Relaxed structures: SrBeSbH

One point defect at a time was put into SrBeSbH: Sr vacancy; Be interstitial. The perfect cell has 72 atoms. Its lattice was held, and the atoms relaxed.

SrBeSbH (P3m1), relaxed in r2SCAN+D4:
{"group": "P3m1", "cell": {"a": 4.224, "c": 4.907}, "sites": [["Be", "1c", "2/3", "1/3", 0.6047], ["H", "1c", "2/3", "1/3", 0.9008], ["Sb", "1b", "1/3", "2/3", 0.4787], ["Sr", "1a", 0, 0, 0.0023]]}

A neutral Sr vacancy in SrBeSbH (P3m1), 72-atom cell, relaxed in r2SCAN:
{"group": "R3m", "cell": {"a": 12.715, "c": 29.581}, "sites": [["Be", "9b", 0.1072, 0.2145, 0.3972], ["Be", "9b", 0.1093, 0.5546, 0.5649], ["Be", "9b", 0.1099, 0.5549, 0.7328], ["Be", "9b", 0.1106, 0.2212, 0.2326], ["Be", "9b", 0.1111, 0.5555, 0.2323], ["Be", "9b", 0.1111, 0.2222, 0.7321], ["H", "9b", 0.1071, 0.5536, 0.0162], ["H", "9b", 0.1101, 0.2202, 0.8491], ["H", "9b", 0.1105, 0.5552, 0.8501], ["H", "9b", 0.1106, 0.5553, 0.6836], ["H", "9b", 0.1106, 0.5553, 0.3497], ["H", "9b", 0.1108, 0.5554, 0.1833], ["Sb", "9b", 0.2204, 0.1102, 0.2542], ["Sb", "9b", 0.222, 0.444, 0.4207], ["Sb", "9b", 0.222, 0.444, 0.0879], ["Sb", "9b", 0.222, 0.111, 0.5872], ["Sb", "9b", 0.2222, 0.1111, 0.0871], ["Sb", "9b", 0.2222, 0.4444, 0.5873], ["Sr", "3a", 0, 0, 0.167], ["Sr", "3a", 0, 0, 0.499], ["Sr", "3a", 0, 0, 0.6667], ["Sr", "3a", 0, 0, 0.8327], ["Sr", "3a", 0, 0, 0], ["Sr", "18c", 0.0002, 0.3285, 0.3331], ["Sr", "18c", 0.0006, 0.334, 0.8329]]}

A neutral Sr vacancy in SrBeSbH (P3m1), 72-atom cell, relaxed in PBEsol:
{"group": "R3m", "cell": {"a": 12.582, "c": 28.972}, "sites": [["Be", "9b", 0.1079, 0.2157, 0.731], ["Be", "9b", 0.109, 0.5545, 0.899], ["Be", "9b", 0.1099, 0.5549, 0.0667], ["Be", "9b", 0.1107, 0.2214, 0.5666], ["Be", "9b", 0.111, 0.2221, 0.066], ["Be", "9b", 0.1111, 0.5555, 0.5661], ["H", "9b", 0.1087, 0.5544, 0.3483], ["H", "9b", 0.1104, 0.2207, 0.1816], ["H", "9b", 0.1106, 0.5553, 0.0159], ["H", "9b", 0.1106, 0.5553, 0.1825], ["H", "9b", 0.1106, 0.5553, 0.6821], ["H", "9b", 0.1108, 0.5554, 0.5155], ["Sb", "9b", 0.2197, 0.1099, 0.588], ["Sb", "9b", 0.2218, 0.4435, 0.7542], ["Sb", "9b", 0.222, 0.111, 0.9207], ["Sb", "9b", 0.2221, 0.1111, 0.2541], ["Sb", "9b", 0.2221, 0.4443, 0.4212], ["Sb", "9b", 0.2222, 0.1111, 0.4205], ["Sr", "3a", 0, 0, 0.0004], ["Sr", "3a", 0, 0, 0.1663], ["Sr", "3a", 0, 0, 0.3336], ["Sr", "3a", 0, 0, 0.5007], ["Sr", "3a", 0, 0, 0.8328], ["Sr", "18c", 0.0001, 0.3295, 0.6667], ["Sr", "18c", 0.0002, 0.3328, 0.4999]]}

A neutral Be interstitial in SrBeSbH (P3m1), 72-atom cell, spin-polarized, relaxed in r2SCAN:
{"group": "R3m", "cell": {"a": 12.715, "c": 29.581}, "sites": [["Be", "3a", 0, 0, 0.0091], ["Be", "3a", 0, 0, 0.1602], ["Be", "3a", 0, 0, 0.2263], ["Be", "3a", 0, 0, 0.3595], ["Be", "3a", 0, 0, 0.5107], ["Be", "3a", 0, 0, 0.6746], ["Be", "3a", 0, 0, 0.8431], ["Be", "18c", 0.0009, 0.3321, 0.676], ["Be", "18c", 0.0022, 0.3338, 0.8427], ["H", "3a", 0, 0, 0.1134], ["H", "3a", 0, 0, 0.2735], ["H", "3a", 0, 0, 0.4617], ["H", "3a", 0, 0, 0.6255], ["H", "3a", 0, 0, 0.7939], ["H", "3a", 0, 0, 0.9599], ["H", "18c", 0.0004, 0.3326, 0.6267], ["H", "18c", 0.0014, 0.3334, 0.1269], ["Sb", "9b", 0.1076, 0.2151, 0.1945], ["Sb", "9b", 0.1094, 0.5547, 0.0298], ["Sb", "9b", 0.1098, 0.2196, 0.696], ["Sb", "9b", 0.1102, 0.5551, 0.1968], ["Sb", "9b", 0.1103, 0.5551, 0.5302], ["Sb", "9b", 0.1105, 0.5552, 0.6964], ["Sr", "9b", 0.2179, 0.109, 0.4423], ["Sr", "9b", 0.2186, 0.4372, 0.7719], ["Sr", "9b", 0.2198, 0.4397, 0.9469], ["Sr", "9b", 0.2216, 0.1108, 0.7761], ["Sr", "9b", 0.2218, 0.1109, 0.9421], ["Sr", "9b", 0.2219, 0.1109, 0.6078]]}

A neutral Be interstitial in SrBeSbH (P3m1), 72-atom cell, spin-polarized, relaxed in PBEsol (doubtful):
{"group": "R3m", "cell": {"a": 12.582, "c": 28.972}, "sites": [["Be", "3a", 0, 0, 0.0099], ["Be", "3a", 0, 0, 0.1785], ["Be", "3a", 0, 0, 0.3447], ["Be", "3a", 0, 0, 0.4952], ["Be", "3a", 0, 0, 0.5636], ["Be", "3a", 0, 0, 0.6917], ["Be", "3a", 0, 0, 0.8457], ["Be", "18c", 0.001, 0.3322, 0.0117], ["Be", "18c", 0.0022, 0.3341, 0.1785], ["H", "3a", 0, 0, 0.1278], ["H", "3a", 0, 0, 0.2941], ["H", "3a", 0, 0, 0.4468], ["H", "3a", 0, 0, 0.6135], ["H", "3a", 0, 0, 0.7947], ["H", "3a", 0, 0, 0.9592], ["H", "18c", 0.0001, 0.3352, 0.1279], ["H", "18c", 0.0005, 0.3324, 0.961], ["Sb", "9b", 0.107, 0.2141, 0.53], ["Sb", "9b", 0.1097, 0.2193, 0.0312], ["Sb", "9b", 0.1102, 0.5551, 0.3647], ["Sb", "9b", 0.1104, 0.5552, 0.5318], ["Sb", "9b", 0.1107, 0.5553, 0.0318], ["Sb", "9b", 0.1108, 0.5554, 0.8654], ["Sr", "9b", 0.2186, 0.4372, 0.1073], ["Sr", "9b", 0.2186, 0.4373, 0.2815], ["Sr", "9b", 0.2192, 0.1096, 0.7777], ["Sr", "9b", 0.2217, 0.1109, 0.1113], ["Sr", "9b", 0.2219, 0.111, 0.2774], ["Sr", "9b", 0.2219, 0.111, 0.9429]]}

A neutral Be interstitial in SrBeSbH (P3m1), 72-atom cell, spin-polarized, relaxed in r2SCAN+D4:
{"group": "R3m", "cell": {"a": 12.671, "c": 29.445}, "sites": [["Be", "3a", 0, 0, 0.0097], ["Be", "3a", 0, 0, 0.1783], ["Be", "3a", 0, 0, 0.3442], ["Be", "3a", 0, 0, 0.4952], ["Be", "3a", 0, 0, 0.5615], ["Be", "3a", 0, 0, 0.6943], ["Be", "3a", 0, 0, 0.8458], ["Be", "18c", 0.0009, 0.3321, 0.0111], ["Be", "18c", 0.0022, 0.3338, 0.1778], ["H", "3a", 0, 0, 0.1289], ["H", "3a", 0, 0, 0.2949], ["H", "3a", 0, 0, 0.4483], ["H", "3a", 0, 0, 0.6089], ["H", "3a", 0, 0, 0.7966], ["H", "3a", 0, 0, 0.9603], ["H", "18c", 0.0004, 0.3327, 0.9616], ["H", "18c", 0.0013, 0.3334, 0.4619], ["Sb", "9b", 0.1076, 0.2151, 0.5297], ["Sb", "9b", 0.1094, 0.5547, 0.365], ["Sb", "9b", 0.1098, 0.2196, 0.0311], ["Sb", "9b", 0.1102, 0.5551, 0.532], ["Sb", "9b", 0.1103, 0.5551, 0.8653], ["Sb", "9b", 0.1105, 0.5552, 0.0316], ["Sr", "9b", 0.218, 0.109, 0.7775], ["Sr", "9b", 0.2186, 0.4371, 0.1071], ["Sr", "9b", 0.2198, 0.4396, 0.282], ["Sr", "9b", 0.2215, 0.1108, 0.1113], ["Sr", "9b", 0.2218, 0.1109, 0.2772], ["Sr", "9b", 0.222, 0.111, 0.9429]]}
